Relaxed structures from a DFT study of TaF5 adsorbed on bare C54-TiSi2(001)

They can include metastable forms and reference structures, such as a clean host or a free molecule. Learned potentials proposed many of the starting structures, and made any amorphous part.

A slab (5 F, 64 Si, 1 Ta and 32 Ti atoms), relaxed in r2SCAN+rVV10 with the first 48 atoms held:
102
Lattice="12.5473 0 0 -1.763 12.492 0 0 0 27" pbc="T T F"
Si 4.962 0.254 5
Ti 2.242 0.781 5
Si 12.07 1.307 5
Si 9.447 1.816 5
Ti 6.727 2.342 5
Si 4.008 2.869 5
Si 1.384 3.377 5
Ti 11.212 3.904 5
Si 8.493 4.43 5
Si 5.869 4.939 5
Ti 3.15 5.465 5
Si 0.43 5.992 5
Si 10.354 6.5 5
Ti 7.635 7.027 5
Si 4.915 7.553 5
Si 2.292 8.062 5
Ti -0.428 8.588 5
Si 9.4 9.115 5
Si 6.776 9.623 5
Ti 4.057 10.15 5
Si 1.337 10.676 5
Si -1.286 11.184 5
Ti 8.542 11.711 5
Si 5.822 12.238 5
Ti 0 0 7.127
Si 9.828 0.527 7.127
Si 7.204 1.035 7.127
Ti 4.485 1.562 7.127
Si 1.765 2.088 7.127
Si 11.689 2.596 7.127
Ti 8.97 3.123 7.127
Si 6.25 3.65 7.127
Si 3.627 4.158 7.127
Ti 0.907 4.684 7.127
Si 10.735 5.211 7.127
Si 8.112 5.719 7.127
Ti 5.392 6.246 7.127
Si 2.673 6.773 7.127
Si 0.049 7.281 7.127
Ti 9.877 7.808 7.127
Si 7.157 8.334 7.127
Si 4.534 8.842 7.127
Ti 1.815 9.369 7.127
Si -0.905 9.896 7.127
Si 9.019 10.404 7.127
Ti 6.299 10.931 7.127
Si 3.58 11.457 7.127
Si 0.956 11.965 7.127
Si 8.067 2.067 9.249
Ti 11.658 6.241 9.245
Si 6.293 7.317 9.242
Ti 8.089 9.354 9.23
Si 9.867 11.409 9.248
Ti 6.295 -0.001 9.268
Si 3.573 0.524 9.319
Si 0.907 1.078 9.294
Si 5.43 2.6 9.292
Ti 2.691 3.149 9.265
Si -0.013 3.677 9.343
Si 9.897 4.175 9.253
Ti 7.2 4.685 9.339
Si 4.478 5.194 9.289
Si 1.843 5.716 9.272
Si 8.932 6.813 9.286
Ti 3.592 7.833 9.305
Si 0.892 8.325 9.264
Si 10.817 8.802 9.284
Si 5.336 9.92 9.272
Si 2.728 10.457 9.303
Ti 0.016 10.917 9.28
Si 7.231 11.906 9.281
Ti 10.753 1.549 9.355
Si 6.693 6.209 11.332
Si -0.556 12.275 11.31
Ti 8.566 0.731 11.373
Si 5.838 1.354 11.388
Si 3.226 1.878 11.372
Si 10.318 3.091 11.371
Si 7.78 3.183 11.36
Si 2.189 4.52 11.356
Ti 9.37 5.503 11.388
Si 4.111 6.418 11.366
Ti 1.408 7.032 11.413
Si 11.22 7.463 11.438
Si 8.497 8.14 11.43
Ti 5.778 8.6 11.407
Si 3.064 9.266 11.4
Si 0.495 9.471 11.357
Ti 10.34 10.076 11.397
Si 7.63 10.548 11.438
Si 5.05 11.156 11.382
Si 9.419 12.459 11.384
Si -0.446 5.099 11.493
Ti 0.53 2.343 11.56
Ti 5.023 3.925 11.596
Ti 2.181 11.806 11.586
F 5.198 4.011 13.376
Ta 2.179 0.82 13.463
F 0.626 2.159 13.58
F 1.924 11.925 13.595
F -0.743 12.02 14.247
F 3.24 2.005 14.467

A slab (5 F, 64 Si, 1 Ta and 32 Ti atoms), relaxed in r2SCAN+rVV10 with the first 48 atoms held:
102
Lattice="12.5473 0 0 -1.763 12.492 0 0 0 27" pbc="T T F"
Si 4.962 0.254 5
Ti 2.242 0.781 5
Si 12.07 1.307 5
Si 9.447 1.816 5
Ti 6.727 2.342 5
Si 4.008 2.869 5
Si 1.384 3.377 5
Ti 11.212 3.904 5
Si 8.493 4.43 5
Si 5.869 4.939 5
Ti 3.15 5.465 5
Si 0.43 5.992 5
Si 10.354 6.5 5
Ti 7.635 7.027 5
Si 4.915 7.553 5
Si 2.292 8.062 5
Ti -0.428 8.588 5
Si 9.4 9.115 5
Si 6.776 9.623 5
Ti 4.057 10.15 5
Si 1.337 10.676 5
Si -1.286 11.184 5
Ti 8.542 11.711 5
Si 5.822 12.238 5
Ti 0 0 7.127
Si 9.828 0.527 7.127
Si 7.204 1.035 7.127
Ti 4.485 1.562 7.127
Si 1.765 2.088 7.127
Si 11.689 2.596 7.127
Ti 8.97 3.123 7.127
Si 6.25 3.65 7.127
Si 3.627 4.158 7.127
Ti 0.907 4.684 7.127
Si 10.735 5.211 7.127
Si 8.112 5.719 7.127
Ti 5.392 6.246 7.127
Si 2.673 6.773 7.127
Si 0.049 7.281 7.127
Ti 9.877 7.808 7.127
Si 7.157 8.334 7.127
Si 4.534 8.842 7.127
Ti 1.815 9.369 7.127
Si -0.905 9.896 7.127
Si 9.019 10.404 7.127
Ti 6.299 10.931 7.127
Si 3.58 11.457 7.127
Si 0.956 11.965 7.127
Si 3.576 0.496 9.248
Si -0.034 3.66 9.249
Si 1.826 5.721 9.243
Si 10.808 8.858 9.248
Si 0.937 1.026 9.256
Ti 10.761 1.579 9.302
Si 8.039 2.078 9.263
Si 5.418 2.568 9.322
Ti 2.686 3.114 9.322
Si 9.873 4.183 9.312
Ti 7.176 4.664 9.282
Si 4.467 5.182 9.285
Ti -0.877 6.26 9.332
Si 8.95 6.762 9.3
Si 6.294 7.31 9.317
Ti 3.59 7.804 9.293
Si 0.895 8.353 9.256
Ti 8.09 9.39 9.265
Si 5.372 9.895 9.342
Si 2.773 10.396 9.263
Ti 0.024 10.937 9.293
Si 9.851 11.466 9.256
Si 7.231 11.961 9.277
Ti 4.519 12.473 9.251
Si 3.206 1.635 11.327
Si 7.641 3.234 11.348
Si 2.125 4.576 11.346
Si 8.627 8.096 11.331
Si 11.271 0.174 11.373
Ti 8.538 0.783 11.422
Si 5.836 1.206 11.433
Ti 0.457 2.338 11.366
Si 10.232 2.955 11.421
Si -0.416 4.784 11.366
Si 6.624 5.984 11.361
Si 4.047 6.375 11.384
Ti 1.358 7.041 11.364
Si 11.21 7.759 11.378
Si 3.115 9.21 11.368
Si 0.566 9.544 11.382
Ti 10.378 10.191 11.376
Si 7.591 10.767 11.368
Ti 2.272 11.7 11.413
Si -0.479 12.341 11.38
Si 4.978 11.255 11.458
Ti 4.891 3.854 11.602
Ti 9.324 5.52 11.552
Ti 5.905 8.543 11.594
F 4.75 3.725 13.383
Ta 7.646 7.043 13.467
F 9.195 5.698 13.574
F 6.119 8.412 13.607
F 8.793 8.312 14.298
F 6.577 5.826 14.426

A slab (5 F, 64 Si, 1 Ta and 32 Ti atoms), relaxed in r2SCAN+rVV10 with the first 48 atoms held:
102
Lattice="12.5473 0 0 -1.763 12.492 0 0 0 27" pbc="T T F"
Si 4.962 0.254 5
Ti 2.242 0.781 5
Si 12.07 1.307 5
Si 9.447 1.816 5
Ti 6.727 2.342 5
Si 4.008 2.869 5
Si 1.384 3.377 5
Ti 11.212 3.904 5
Si 8.493 4.43 5
Si 5.869 4.939 5
Ti 3.15 5.465 5
Si 0.43 5.992 5
Si 10.354 6.5 5
Ti 7.635 7.027 5
Si 4.915 7.553 5
Si 2.292 8.062 5
Ti -0.428 8.588 5
Si 9.4 9.115 5
Si 6.776 9.623 5
Ti 4.057 10.15 5
Si 1.337 10.676 5
Si -1.286 11.184 5
Ti 8.542 11.711 5
Si 5.822 12.238 5
Ti 0 0 7.127
Si 9.828 0.527 7.127
Si 7.204 1.035 7.127
Ti 4.485 1.562 7.127
Si 1.765 2.088 7.127
Si 11.689 2.596 7.127
Ti 8.97 3.123 7.127
Si 6.25 3.65 7.127
Si 3.627 4.158 7.127
Ti 0.907 4.684 7.127
Si 10.735 5.211 7.127
Si 8.112 5.719 7.127
Ti 5.392 6.246 7.127
Si 2.673 6.773 7.127
Si 0.049 7.281 7.127
Ti 9.877 7.808 7.127
Si 7.157 8.334 7.127
Si 4.534 8.842 7.127
Ti 1.815 9.369 7.127
Si -0.905 9.896 7.127
Si 9.019 10.404 7.127
Ti 6.299 10.931 7.127
Si 3.58 11.457 7.127
Si 0.956 11.965 7.127
Si 8.067 2.079 9.245
Si 9.89 4.198 9.238
Ti 11.66 6.254 9.237
Ti 8.098 9.359 9.239
Si 9.887 11.413 9.242
Si 3.572 0.52 9.315
Si 0.898 1.063 9.27
Ti 10.749 1.56 9.35
Si 5.391 2.603 9.303
Ti 2.688 3.135 9.272
Si -0.021 3.687 9.325
Ti 7.199 4.685 9.334
Si 4.493 5.171 9.299
Si 1.839 5.703 9.266
Si 8.936 6.813 9.286
Si 6.306 7.3 9.259
Ti 3.605 7.809 9.338
Si 0.905 8.322 9.264
Si 10.826 8.803 9.283
Si 5.362 9.909 9.268
Si 2.715 10.45 9.301
Ti 0.011 10.93 9.309
Si 7.245 11.905 9.28
Ti 4.535 12.474 9.261
Si 5.881 1.302 11.334
Si 10.247 3.102 11.336
Ti 8.609 0.756 11.355
Si 3.098 1.818 11.366
Si 7.735 3.187 11.366
Si 2.118 4.497 11.358
Ti 9.384 5.514 11.385
Si 6.682 6.185 11.371
Si 4.111 6.33 11.4
Ti 1.398 7.009 11.404
Si 11.225 7.48 11.426
Si 8.534 8.165 11.447
Ti 5.805 8.606 11.405
Si 3.099 9.292 11.4
Si 0.528 9.454 11.372
Ti 10.393 10.105 11.396
Si 5.102 11.143 11.366
Si -0.531 12.376 11.354
Si 9.472 12.49 11.35
Si -0.474 5.089 11.46
Si 7.672 10.549 11.459
Ti 0.376 2.36 11.603
Ti 4.943 3.787 11.566
Ti 2.267 11.83 11.581
F 0.128 2.366 13.377
Ta 4.51 1.566 13.489
F 4.972 3.567 13.587
F 2.31 12.054 13.604
F 6.191 1.204 14.302
F 2.918 1.931 14.431

A slab (5 F, 64 Si, 1 Ta and 32 Ti atoms), relaxed in r2SCAN+rVV10 with the first 48 atoms held:
102
Lattice="12.5473 0 0 -1.763 12.492 0 0 0 27" pbc="T T F"
Si 4.962 0.254 5
Ti 2.242 0.781 5
Si 12.07 1.307 5
Si 9.447 1.816 5
Ti 6.727 2.342 5
Si 4.008 2.869 5
Si 1.384 3.377 5
Ti 11.212 3.904 5
Si 8.493 4.43 5
Si 5.869 4.939 5
Ti 3.15 5.465 5
Si 0.43 5.992 5
Si 10.354 6.5 5
Ti 7.635 7.027 5
Si 4.915 7.553 5
Si 2.292 8.062 5
Ti -0.428 8.588 5
Si 9.4 9.115 5
Si 6.776 9.623 5
Ti 4.057 10.15 5
Si 1.337 10.676 5
Si -1.286 11.184 5
Ti 8.542 11.711 5
Si 5.822 12.238 5
Ti 0 0 7.127
Si 9.828 0.527 7.127
Si 7.204 1.035 7.127
Ti 4.485 1.562 7.127
Si 1.765 2.088 7.127
Si 11.689 2.596 7.127
Ti 8.97 3.123 7.127
Si 6.25 3.65 7.127
Si 3.627 4.158 7.127
Ti 0.907 4.684 7.127
Si 10.735 5.211 7.127
Si 8.112 5.719 7.127
Ti 5.392 6.246 7.127
Si 2.673 6.773 7.127
Si 0.049 7.281 7.127
Ti 9.877 7.808 7.127
Si 7.157 8.334 7.127
Si 4.534 8.842 7.127
Ti 1.815 9.369 7.127
Si -0.905 9.896 7.127
Si 9.019 10.404 7.127
Ti 6.299 10.931 7.127
Si 3.58 11.457 7.127
Si 0.956 11.965 7.127
Si 5.381 2.641 9.243
Ti 7.171 4.695 9.24
Ti 3.61 7.8 9.238
Si 5.38 9.854 9.238
Si 7.201 11.975 9.245
Si 3.587 0.498 9.27
Si 0.913 1.041 9.316
Ti 10.733 1.58 9.262
Si 8.024 2.149 9.279
Ti 2.711 3.123 9.309
Si 0.006 3.603 9.302
Si 9.908 4.146 9.268
Si 4.443 5.251 9.284
Si 1.817 5.732 9.264
Ti 11.664 6.244 9.338
Si 8.963 6.754 9.259
Si 6.333 7.242 9.286
Si 0.883 8.351 9.267
Si 10.778 8.883 9.299
Ti 8.071 9.369 9.333
Si 2.743 10.366 9.326
Ti 0.034 10.918 9.272
Si 9.879 11.45 9.302
Ti 6.284 0.002 9.351
Si 11.152 0.256 11.332
Si 5.02 10.951 11.336
Ti 8.423 0.807 11.353
Si 5.797 1.564 11.351
Si 3.254 1.677 11.354
Si 10.167 2.914 11.366
Ti 4.877 3.949 11.397
Si 2.194 4.6 11.372
Si -0.377 4.76 11.401
Ti 9.465 5.449 11.406
Si 6.736 5.89 11.445
Si 4.044 6.574 11.427
Ti 1.325 7.045 11.404
Si 11.158 7.723 11.399
Si 8.587 7.87 11.37
Ti 5.885 8.54 11.387
Si 0.604 9.557 11.358
Si 7.532 10.867 11.365
Si -0.375 12.234 11.367
Si 7.597 3.503 11.458
Si 3.197 8.963 11.461
Ti 0.454 2.221 11.581
Ti 10.328 10.267 11.566
Ti 2.346 11.694 11.604
F 2.59 11.686 13.379
Ta 10.76 12.487 13.489
F 0.409 2 13.604
F 10.297 10.486 13.587
F 10.837 0.357 14.293
F -0.198 12.125 14.435

A slab (5 F, 64 Si, 1 Ta and 32 Ti atoms), relaxed in r2SCAN+rVV10 with the first 48 atoms held:
102
Lattice="12.5473 0 0 -1.763 12.492 0 0 0 27" pbc="T T F"
Si 4.962 0.254 5
Ti 2.242 0.781 5
Si 12.07 1.307 5
Si 9.447 1.816 5
Ti 6.727 2.342 5
Si 4.008 2.869 5
Si 1.384 3.377 5
Ti 11.212 3.904 5
Si 8.493 4.43 5
Si 5.869 4.939 5
Ti 3.15 5.465 5
Si 0.43 5.992 5
Si 10.354 6.5 5
Ti 7.635 7.027 5
Si 4.915 7.553 5
Si 2.292 8.062 5
Ti -0.428 8.588 5
Si 9.4 9.115 5
Si 6.776 9.623 5
Ti 4.057 10.15 5
Si 1.337 10.676 5
Si -1.286 11.184 5
Ti 8.542 11.711 5
Si 5.822 12.238 5
Ti 0 0 7.127
Si 9.828 0.527 7.127
Si 7.204 1.035 7.127
Ti 4.485 1.562 7.127
Si 1.765 2.088 7.127
Si 11.689 2.596 7.127
Ti 8.97 3.123 7.127
Si 6.25 3.65 7.127
Si 3.627 4.158 7.127
Ti 0.907 4.684 7.127
Si 10.735 5.211 7.127
Si 8.112 5.719 7.127
Ti 5.392 6.246 7.127
Si 2.673 6.773 7.127
Si 0.049 7.281 7.127
Ti 9.877 7.808 7.127
Si 7.157 8.334 7.127
Si 4.534 8.842 7.127
Ti 1.815 9.369 7.127
Si -0.905 9.896 7.127
Si 9.019 10.404 7.127
Ti 6.299 10.931 7.127
Si 3.58 11.457 7.127
Si 0.956 11.965 7.127
Ti 6.276 0.015 9.248
Si 8.056 2.079 9.249
Ti -0.873 6.228 9.245
Si 8.961 6.762 9.249
Si 3.552 0.511 9.312
Si 0.911 1.066 9.312
Ti 10.757 1.555 9.309
Si 5.44 2.563 9.272
Ti 2.709 3.133 9.262
Si -0.014 3.654 9.339
Si 9.92 4.155 9.258
Ti 7.179 4.69 9.322
Si 4.482 5.197 9.255
Si 1.845 5.702 9.277
Si 6.312 7.297 9.255
Ti 3.609 7.828 9.335
Si 0.89 8.323 9.261
Si 10.812 8.816 9.319
Ti 8.066 9.367 9.308
Si 5.334 9.959 9.283
Si 2.713 10.46 9.296
Ti 0.013 10.908 9.285
Si 9.861 11.411 9.273
Si 7.225 11.966 9.252
Si 8.597 7.913 11.327
Si 0.499 9.462 11.347
Si 11.196 0.068 11.371
Ti 8.547 0.789 11.396
Si 5.856 1.304 11.426
Si 3.256 1.867 11.355
Si 10.274 3.008 11.362
Si 7.731 3.239 11.358
Ti 5.041 3.898 11.369
Si 2.211 4.498 11.371
Ti 9.411 5.469 11.397
Si 6.655 6.175 11.388
Si 4.125 6.33 11.384
Ti 1.404 7.023 11.408
Si 11.242 7.435 11.436
Ti 5.796 8.63 11.365
Si 3.074 9.277 11.396
Si 7.469 10.78 11.354
Si 4.935 11.273 11.43
Si -0.541 12.25 11.354
Si -0.418 5.029 11.459
Ti 0.514 2.314 11.574
Ti 10.296 10.088 11.604
Ti 2.169 11.776 11.595
F 10.188 9.952 13.385
Ta 2.201 0.828 13.476
F 0.68 2.198 13.594
F 1.953 11.944 13.607
F 3.344 2.073 14.342
F -0.669 12.121 14.416

A slab (5 F, 64 Si, 1 Ta and 32 Ti atoms), relaxed in r2SCAN+rVV10 with the first 48 atoms held:
102
Lattice="12.5473 0 0 -1.763 12.492 0 0 0 27" pbc="T T F"
Si 4.962 0.254 5
Ti 2.242 0.781 5
Si 12.07 1.307 5
Si 9.447 1.816 5
Ti 6.727 2.342 5
Si 4.008 2.869 5
Si 1.384 3.377 5
Ti 11.212 3.904 5
Si 8.493 4.43 5
Si 5.869 4.939 5
Ti 3.15 5.465 5
Si 0.43 5.992 5
Si 10.354 6.5 5
Ti 7.635 7.027 5
Si 4.915 7.553 5
Si 2.292 8.062 5
Ti -0.428 8.588 5
Si 9.4 9.115 5
Si 6.776 9.623 5
Ti 4.057 10.15 5
Si 1.337 10.676 5
Si -1.286 11.184 5
Ti 8.542 11.711 5
Si 5.822 12.238 5
Ti 0 0 7.127
Si 9.828 0.527 7.127
Si 7.204 1.035 7.127
Ti 4.485 1.562 7.127
Si 1.765 2.088 7.127
Si 11.689 2.596 7.127
Ti 8.97 3.123 7.127
Si 6.25 3.65 7.127
Si 3.627 4.158 7.127
Ti 0.907 4.684 7.127
Si 10.735 5.211 7.127
Si 8.112 5.719 7.127
Ti 5.392 6.246 7.127
Si 2.673 6.773 7.127
Si 0.049 7.281 7.127
Ti 9.877 7.808 7.127
Si 7.157 8.334 7.127
Si 4.534 8.842 7.127
Ti 1.815 9.369 7.127
Si -0.905 9.896 7.127
Si 9.019 10.404 7.127
Ti 6.299 10.931 7.127
Si 3.58 11.457 7.127
Si 0.956 11.965 7.127
Si 8.067 2.045 9.25
Ti 8.075 9.376 9.241
Ti 4.521 12.488 9.24
Si 3.548 0.565 9.28
Si 0.919 1.058 9.27
Ti 10.752 1.559 9.333
Si 5.425 2.54 9.288
Ti 2.7 3.117 9.268
Si -0.015 3.664 9.322
Si 9.881 4.169 9.252
Ti 7.186 4.685 9.346
Si 4.484 5.191 9.254
Si 1.844 5.676 9.341
Ti 11.662 6.249 9.291
Si 8.938 6.834 9.283
Si 6.293 7.324 9.252
Ti 3.605 7.806 9.343
Si 0.9 8.311 9.274
Si 10.81 8.824 9.267
Si 5.353 9.94 9.286
Si 2.727 10.435 9.256
Ti 0.027 10.93 9.321
Si 9.867 11.432 9.254
Si 7.245 11.921 9.284
Si 11.274 0.066 11.364
Ti 8.584 0.725 11.389
Si 3.288 1.857 11.398
Si 7.695 3.135 11.381
Si 10.196 3.062 11.371
Ti 5.086 3.891 11.384
Si -0.479 4.913 11.413
Ti 9.302 5.485 11.365
Si 6.664 6.228 11.378
Si 4.149 6.293 11.375
Si 11.048 7.59 11.365
Ti 5.778 8.642 11.392
Si 3.093 9.322 11.372
Si 0.54 9.47 11.379
Ti 10.383 10.131 11.399
Si 4.931 11.293 11.45
Ti 2.209 11.748 11.399
Si -0.489 12.384 11.373
Si 5.863 1.191 11.454
Ti 0.454 2.359 11.497
Si 2.403 4.312 11.495
Ti 1.372 7.008 11.505
Si 8.489 8.175 11.458
Si 7.669 10.563 11.454
F 1.322 6.654 13.443
F 0.382 2.721 13.458
Ta 0.979 4.644 13.82
F -0.695 5.438 14.281
F 2.782 4.913 14.353
F 0.857 3.868 15.527

A slab (5 F, 64 Si, 1 Ta and 32 Ti atoms), relaxed in rev-vdW-DF2 with the first 48 atoms held:
102
Lattice="12.6175 0 0 -1.7729 12.5619 0 0 0 27.1512" pbc="T T F"
Si 4.99 0.255 5.028
Ti 2.255 0.785 5.028
Si 12.138 1.314 5.028
Si 9.5 1.826 5.028
Ti 6.765 2.355 5.028
Si 4.03 2.885 5.028
Si 1.392 3.396 5.028
Ti 11.275 3.926 5.028
Si 8.541 4.455 5.028
Si 5.902 4.967 5.028
Ti 3.168 5.496 5.028
Si 0.432 6.026 5.028
Si 10.412 6.536 5.028
Ti 7.678 7.066 5.028
Si 4.942 7.595 5.028
Si 2.305 8.107 5.028
Ti -0.43 8.636 5.028
Si 9.453 9.166 5.028
Si 6.814 9.677 5.028
Ti 4.08 10.207 5.028
Si 1.344 10.736 5.028
Si -1.293 11.247 5.028
Ti 8.59 11.777 5.028
Si 5.855 12.306 5.028
Ti 0 0 7.167
Si 9.883 0.53 7.167
Si 7.244 1.041 7.167
Ti 4.51 1.571 7.167
Si 1.775 2.1 7.167
Si 11.755 2.611 7.167
Ti 9.02 3.141 7.167
Si 6.285 3.67 7.167
Si 3.647 4.181 7.167
Ti 0.912 4.71 7.167
Si 10.795 5.24 7.167
Si 8.157 5.751 7.167
Ti 5.422 6.281 7.167
Si 2.688 6.811 7.167
Si 0.049 7.322 7.167
Ti 9.932 7.852 7.167
Si 7.197 8.381 7.167
Si 4.559 8.892 7.167
Ti 1.825 9.421 7.167
Si -0.91 9.951 7.167
Si 9.069 10.462 7.167
Ti 6.334 10.992 7.167
Si 3.6 11.521 7.167
Si 0.961 12.032 7.167
Ti 6.296 0.007 9.3
Si 3.567 0.568 9.338
Si 0.911 1.051 9.312
Si 8.107 2.094 9.311
Si 5.451 2.573 9.338
Ti 2.723 3.133 9.299
Si -0.02 3.678 9.319
Si 9.93 4.213 9.349
Si 4.511 5.209 9.304
Si 1.856 5.698 9.329
Ti -0.859 6.265 9.326
Si 9.042 6.795 9.336
Si 6.316 7.333 9.3
Si 0.929 8.367 9.3
Ti 8.106 9.439 9.335
Si 5.391 10.004 9.333
Si 2.736 10.492 9.304
Si 9.939 11.49 9.35
Si 7.261 12.035 9.311
Ti 10.819 1.572 9.378
Ti 7.207 4.713 9.371
Ti 3.623 7.85 9.389
Si 10.832 8.889 9.35
Ti 0.039 10.988 9.379
Si 7.707 3.23 11.437
Ti 5.014 3.889 11.445
Si -0.309 4.896 11.431
Si 6.687 6.212 11.424
Si 4.14 6.336 11.444
Ti 1.455 7.04 11.426
Si 11.305 7.607 11.429
Si 8.572 8.063 11.388
Ti 5.812 8.665 11.431
Si 3.116 9.367 11.442
Si 0.563 9.479 11.432
Si 7.554 10.841 11.415
Ti 2.232 11.813 11.444
Si -0.461 12.483 11.44
Si 11.331 0.111 11.462
Ti 8.598 0.788 11.454
Si 5.862 1.214 11.518
Si 3.155 1.927 11.52
Ti 0.418 2.362 11.457
Si 10.304 3.03 11.462
Si 2.28 4.366 11.514
Si 4.967 11.335 11.518
Ti 9.485 5.594 11.601
Ti 10.376 10.104 11.594
F 9.444 5.853 13.627
F 10.319 9.869 13.617
Ta 9.882 7.86 13.658
F 7.951 8.363 13.826
F -0.846 7.497 14.048
F 9.736 7.837 15.566

A slab (5 F, 64 Si, 1 Ta and 32 Ti atoms), relaxed in vdW-DF2 with the first 48 atoms held:
102
Lattice="12.8861 0 0 -1.8106 12.8293 0 0 0 27.729" pbc="T T F"
Si 5.096 0.261 5.135
Ti 2.303 0.802 5.135
Si 12.396 1.342 5.135
Si 9.702 1.865 5.135
Ti 6.909 2.405 5.135
Si 4.116 2.946 5.135
Si 1.421 3.468 5.135
Ti 11.515 4.009 5.135
Si 8.722 4.55 5.135
Si 6.028 5.072 5.135
Ti 3.235 5.613 5.135
Si 0.442 6.154 5.135
Si 10.634 6.676 5.135
Ti 7.841 7.217 5.135
Si 5.048 7.757 5.135
Si 2.354 8.28 5.135
Ti -0.44 8.82 5.135
Si 9.654 9.361 5.135
Si 6.959 9.883 5.135
Ti 4.166 10.424 5.135
Si 1.373 10.964 5.135
Si -1.321 11.486 5.135
Ti 8.773 12.027 5.135
Si 5.979 12.568 5.135
Ti 0 0 7.319
Si 10.093 0.541 7.319
Si 7.399 1.063 7.319
Ti 4.606 1.604 7.319
Si 1.813 2.144 7.319
Si 12.005 2.666 7.319
Ti 9.212 3.207 7.319
Si 6.419 3.749 7.319
Si 3.725 4.27 7.319
Ti 0.931 4.811 7.319
Si 11.025 5.352 7.319
Si 8.331 5.873 7.319
Ti 5.538 6.415 7.319
Si 2.745 6.956 7.319
Si 0.05 7.478 7.319
Ti 10.144 8.019 7.319
Si 7.35 8.559 7.319
Si 4.656 9.081 7.319
Ti 1.864 9.622 7.319
Si -0.929 10.163 7.319
Si 9.262 10.685 7.319
Ti 6.469 11.226 7.319
Si 3.677 11.766 7.319
Si 0.982 12.288 7.319
Si 3.797 0.499 9.495
Si 0.843 1.073 9.48
Si 8.369 2.133 9.48
Si 5.415 2.709 9.495
Si -0.008 3.762 9.463
Ti 7.349 4.821 9.522
Si 4.532 5.406 9.493
Si 1.894 5.811 9.507
Ti -0.89 6.401 9.513
Si 9.265 6.946 9.526
Si 6.459 7.447 9.468
Ti 3.701 8.018 9.544
Si 0.943 8.59 9.468
Si 11.02 9.092 9.525
Ti 8.29 9.636 9.512
Si 5.508 10.226 9.505
Si 2.869 10.63 9.493
Ti 0.053 11.216 9.521
Si 7.41 12.274 9.464
Ti 6.452 0.015 9.618
Ti 11.049 1.603 9.567
Ti 2.76 3.193 9.618
Si 10.071 4.271 9.603
Si 10.215 11.764 9.602
Si 2.279 0.665 11.392
Si 6.934 2.542 11.391
Ti 1.363 7.215 11.548
Ti 6.036 8.823 11.546
Ti 8.835 0.787 11.633
Ti 0.378 2.421 11.632
Ti 4.945 4.097 11.629
Si -0.568 4.817 11.584
Si 6.931 6.3 11.626
Si 11.545 7.844 11.597
Si 8.742 8.195 11.601
Si 0.471 9.738 11.625
Si 7.969 11.217 11.585
Ti 2.458 11.939 11.629
Si 11.799 0.145 11.73
Si 10.302 3.061 11.731
Si 4.423 6.64 11.694
Si 2.978 9.396 11.693
Si 1.914 4.694 11.821
Ti 9.744 5.754 11.815
Ti 10.543 10.283 11.817
Si 5.487 11.344 11.819
Si 6.286 0.492 12.557
Si 2.926 2.717 12.556
F 9.738 5.976 13.873
Ta 10.149 8.017 13.931
F 10.56 10.058 13.874
F -0.793 7.584 14.192
F 8.209 8.441 14.208
F 10.16 8.016 15.874

A slab (5 F, 64 Si, 1 Ta and 32 Ti atoms), relaxed in optB88-vdW with the first 48 atoms held:
102
Lattice="12.6778 0 0 -1.7814 12.6219 0 0 0 27.2808" pbc="T T F"
Si 5.014 0.257 5.052
Ti 2.265 0.789 5.052
Si 12.195 1.321 5.052
Si 9.545 1.835 5.052
Ti 6.797 2.366 5.052
Si 4.05 2.899 5.052
Si 1.398 3.412 5.052
Ti 11.329 3.945 5.052
Si 8.581 4.476 5.052
Si 5.93 4.99 5.052
Ti 3.183 5.522 5.052
Si 0.434 6.054 5.052
Si 10.462 6.568 5.052
Ti 7.714 7.1 5.052
Si 4.966 7.632 5.052
Si 2.316 8.146 5.052
Ti -0.433 8.677 5.052
Si 9.498 9.21 5.052
Si 6.847 9.723 5.052
Ti 4.099 10.256 5.052
Si 1.351 10.787 5.052
Si -1.299 11.3 5.052
Ti 8.631 11.833 5.052
Si 5.883 12.365 5.052
Ti 0 0 7.201
Si 9.93 0.532 7.201
Si 7.279 1.046 7.201
Ti 4.532 1.578 7.201
Si 1.783 2.11 7.201
Si 11.811 2.623 7.201
Ti 9.063 3.156 7.201
Si 6.315 3.688 7.201
Si 3.665 4.201 7.201
Ti 0.916 4.733 7.201
Si 10.847 5.265 7.201
Si 8.196 5.779 7.201
Ti 5.448 6.311 7.201
Si 2.701 6.843 7.201
Si 0.049 7.357 7.201
Ti 9.98 7.889 7.201
Si 7.231 8.421 7.201
Si 4.581 8.934 7.201
Ti 1.834 9.466 7.201
Si -0.914 9.999 7.201
Si 9.113 10.512 7.201
Ti 6.364 11.045 7.201
Si 3.617 11.576 7.201
Si 0.966 12.089 7.201
Ti 6.324 0.006 9.334
Si 0.909 1.054 9.349
Si 8.151 2.106 9.348
Ti 2.736 3.151 9.333
Si 4.534 5.232 9.346
Si 6.334 7.367 9.337
Si 0.944 8.409 9.338
Si 2.744 10.546 9.346
Si 7.295 12.087 9.346
Si 3.587 0.578 9.387
Ti 10.87 1.58 9.436
Si 5.473 2.579 9.388
Si -0.022 3.702 9.355
Si 9.97 4.239 9.388
Ti 7.239 4.74 9.416
Si 1.867 5.716 9.363
Ti -0.859 6.292 9.368
Si 9.088 6.828 9.374
Ti 3.641 7.889 9.444
Si 10.88 8.931 9.387
Ti 8.139 9.488 9.378
Si 5.412 10.063 9.365
Ti 0.041 11.037 9.424
Si 9.992 11.54 9.389
Si 8.609 8.099 11.43
Si 11.427 0.08 11.507
Ti 8.663 0.795 11.48
Ti 0.39 2.369 11.483
Si 10.308 3.077 11.506
Si 7.702 3.209 11.483
Ti 5.031 3.896 11.483
Si -0.311 4.904 11.476
Si 4.175 6.346 11.497
Si 6.715 6.267 11.47
Ti 1.465 7.063 11.45
Si 11.355 7.646 11.466
Ti 5.831 8.717 11.452
Si 3.111 9.434 11.495
Si 0.568 9.502 11.48
Si 7.593 10.909 11.461
Ti 2.246 11.883 11.482
Si -0.425 12.58 11.487
Si 5.949 1.128 11.624
Si 3.111 2.025 11.623
Si 2.268 4.379 11.575
Ti 9.518 5.63 11.639
Ti 10.434 10.142 11.629
Si 5.012 11.393 11.577
F 9.477 5.89 13.67
Ta 9.935 7.895 13.7
F 10.382 9.904 13.658
F 8.008 8.41 13.879
F -0.853 7.496 14.078
F 9.807 7.884 15.614

The free adsorbate (5 F and 1 Ta atoms), relaxed in optB88-vdW:
6
pbc="F F F"
Ta 0 0 0
F -1.244 -0.975 -0.975
F 1.392 -1.058 -0.719
F 0.776 1.518 -0.735
F -1.392 1.06 0.717
F 0.468 -0.545 1.713
